Relaxed crystal structures

AgSbSiO5 (Pnna), relaxed in r2SCAN:
{"group": "Pnna", "cell": {"a": 12.755, "b": 10.761, "c": 6.276}, "sites": [["Ag", "8e", 0.1345, 0.093, 0.4646], ["Sb", "4a", 0, 0, 0], ["Sb", "4d", 0.8674, 0.25, 0.25], ["Si", "4c", 0.25, 0, 0.9228], ["Si", "4d", 0.4383, 0.25, 0.25], ["O", "8e", 0.0171, 0.1327, 0.7867], ["O", "8e", 0.0228, 0.6201, 0.7319], ["O", "8e", 0.1411, 0.7257, 0.0542], ["O", "8e", 0.1495, 0.0099, 0.0807], ["O", "8e", 0.2435, 0.62, 0.7364]]}

CdSb2O6 (P321), relaxed in r2SCAN:
{"group": "P321", "cell": {"a": 8.922, "c": 4.865}, "sites": [["Cd", "3e", 0.6297, 0, 0], ["Sb", "1a", 0, 0, 0], ["Sb", "2d", "1/3", "2/3", 0.5036], ["Sb", "3f", 0.303, 0, 0.5], ["O", "6g", 0.1063, 0.8978, 0.7615], ["O", "6g", 0.4754, 0.5968, 0.7211], ["O", "6g", 0.2297, 0.7828, 0.2853]]}

TaSbO5 (P21/c), relaxed in r2SCAN:
{"group": "P2_1/c", "cell": {"a": 12.806, "b": 4.835, "c": 5.481, "beta": 103.96}, "sites": [["Sb", "4e", 0.8897, 0.0109, 0.2804], ["Ta", "4e", 0.3891, 0.4948, 0.2665], ["O", "4e", 0.751, 0.8476, 0.2503], ["O", "4e", 0.8541, 0.3343, 0.452], ["O", "4e", 0.3599, 0.8092, 0.4697], ["O", "4e", 0.047, 0.1706, 0.3775], ["O", "4e", 0.545, 0.6761, 0.3703]]}

InSbO4 (P21/c), relaxed in r2SCAN:
{"group": "P2_1/c", "cell": {"a": 5.754, "b": 4.801, "c": 5.691, "beta": 111.22}, "sites": [["In", "2a", 0, 0, 0], ["Sb", "2d", 0.5, 0, 0.5], ["O", "4e", 0.1712, 0.1714, 0.3686], ["O", "4e", 0.3631, 0.7141, 0.6737]]}

CdSb2O6 (P42/mnm), relaxed in r2SCAN:
{"group": "P4_2/mnm", "cell": {"a": 4.81, "c": 9.543}, "sites": [["Cd", "2a", 0, 0, 0], ["Sb", "4e", 0, 0, 0.3319], ["O", "4f", 0.3222, 0.3222, 0], ["O", "8j", 0.2926, 0.2926, 0.3159]]}

CdSb2O6 (P312), relaxed in r2SCAN:
{"group": "P312", "cell": {"a": 10.386, "c": 4.836}, "sites": [["Cd", "1c", "1/3", "2/3", 0], ["Cd", "3j", 0.8195, 0.1805, 0], ["Sb", "1a", 0, 0, 0], ["Sb", "1f", "2/3", "1/3", 0.5], ["Sb", "3k", 0.4954, 0.5046, 0.5], ["Sb", "3k", 0.1542, 0.8458, 0.5], ["O", "6l", 0.0056, 0.1597, 0.2385], ["O", "6l", 0.5234, 0.1638, 0.2722], ["O", "6l", 0.0092, 0.6705, 0.2887], ["O", "6l", 0.5234, 0.6751, 0.2775]]}
